Relaxed crystal structures

Be13C5N2 (R3m), relaxed in r2SCAN:
{"group": "R3m", "cell": {"a": 3.011, "c": 51.934}, "sites": [["N", "3a", 0, 0, 0], ["N", "3a", 0, 0, 0.2843], ["C", "3a", 0, 0, 0.7118], ["C", "3a", 0, 0, 0.4268], ["C", "3a", 0, 0, 0.1419], ["C", "3a", 0, 0, 0.8569], ["C", "3a", 0, 0, 0.572], ["Be", "3a", 0, 0, 0.6733], ["Be", "3a", 0, 0, 0.0324], ["Be", "3a", 0, 0, 0.3895], ["Be", "3a", 0, 0, 0.7472], ["Be", "3a", 0, 0, 0.1045], ["Be", "3a", 0, 0, 0.4623], ["Be", "3a", 0, 0, 0.8196], ["Be", "3a", 0, 0, 0.1773], ["Be", "3a", 0, 0, 0.5346], ["Be", "3a", 0, 0, 0.8923], ["Be", "3a", 0, 0, 0.2496], ["Be", "3a", 0, 0, 0.6075], ["Be", "3a", 0, 0, 0.9703]]}

MgBe12C5N2 (R-3m), relaxed in r2SCAN:
{"group": "R-3m", "cell": {"a": 3.026, "c": 52.576}, "sites": [["Mg", "3a", 0, 0, 0], ["N", "6c", 0, 0, 0.3598], ["Be", "6c", 0, 0, 0.2976], ["Be", "6c", 0, 0, 0.393], ["C", "6c", 0, 0, 0.2618], ["Be", "6c", 0, 0, 0.0834], ["Be", "6c", 0, 0, 0.2261], ["C", "6c", 0, 0, 0.1191], ["Be", "6c", 0, 0, 0.4643], ["Be", "6c", 0, 0, 0.1548], ["C", "3b", 0, 0, 0.5]]}

MgBe8C3N2 (P-3m1), relaxed in r2SCAN:
{"group": "P-3m1", "cell": {"a": 3.014, "c": 25.07}, "sites": [["Mg", "2c", 0, 0, 0.1001], ["N", "2d", "1/3", "2/3", 0.0446], ["N", "2d", "1/3", "2/3", 0.8444], ["Be", "2d", "1/3", "2/3", 0.9747], ["Be", "2d", "1/3", "2/3", 0.1751], ["Be", "2d", "1/3", "2/3", 0.7745], ["C", "2d", "1/3", "2/3", 0.2502], ["Be", "2c", 0, 0, 0.2752], ["Be", "2d", "1/3", "2/3", 0.3253], ["C", "2c", 0, 0, 0.3502], ["Be", "2d", "1/3", "2/3", 0.625], ["Be", "2c", 0, 0, 0.4252], ["C", "2d", "1/3", "2/3", 0.5499], ["Be", "2d", "1/3", "2/3", 0.4749]]}

MgBe8C3N2 (I-4m2), relaxed in r2SCAN:
{"group": "I-4m2", "cell": {"a": 3.041, "c": 22.435}, "sites": [["Mg", "2a", 0, 0, 0], ["N", "4f", 0, 0.5, 0.0653], ["Be", "4e", 0, 0, 0.1083], ["Be", "4e", 0, 0, 0.3977], ["C", "4f", 0, 0.5, 0.8464], ["Be", "4e", 0, 0, 0.2028], ["Be", "4e", 0, 0, 0.2991], ["C", "2c", 0, 0.5, 0.25]]}

MgBe2N2 (P-4m2), relaxed in r2SCAN:
{"group": "P-4m2", "cell": {"a": 3.003, "c": 4.776}, "sites": [["Mg", "1a", 0, 0, 0], ["N", "2g", 0, 0.5, 0.3104], ["Be", "1d", 0, 0, 0.5], ["Be", "1c", 0.5, 0.5, 0.5]]}
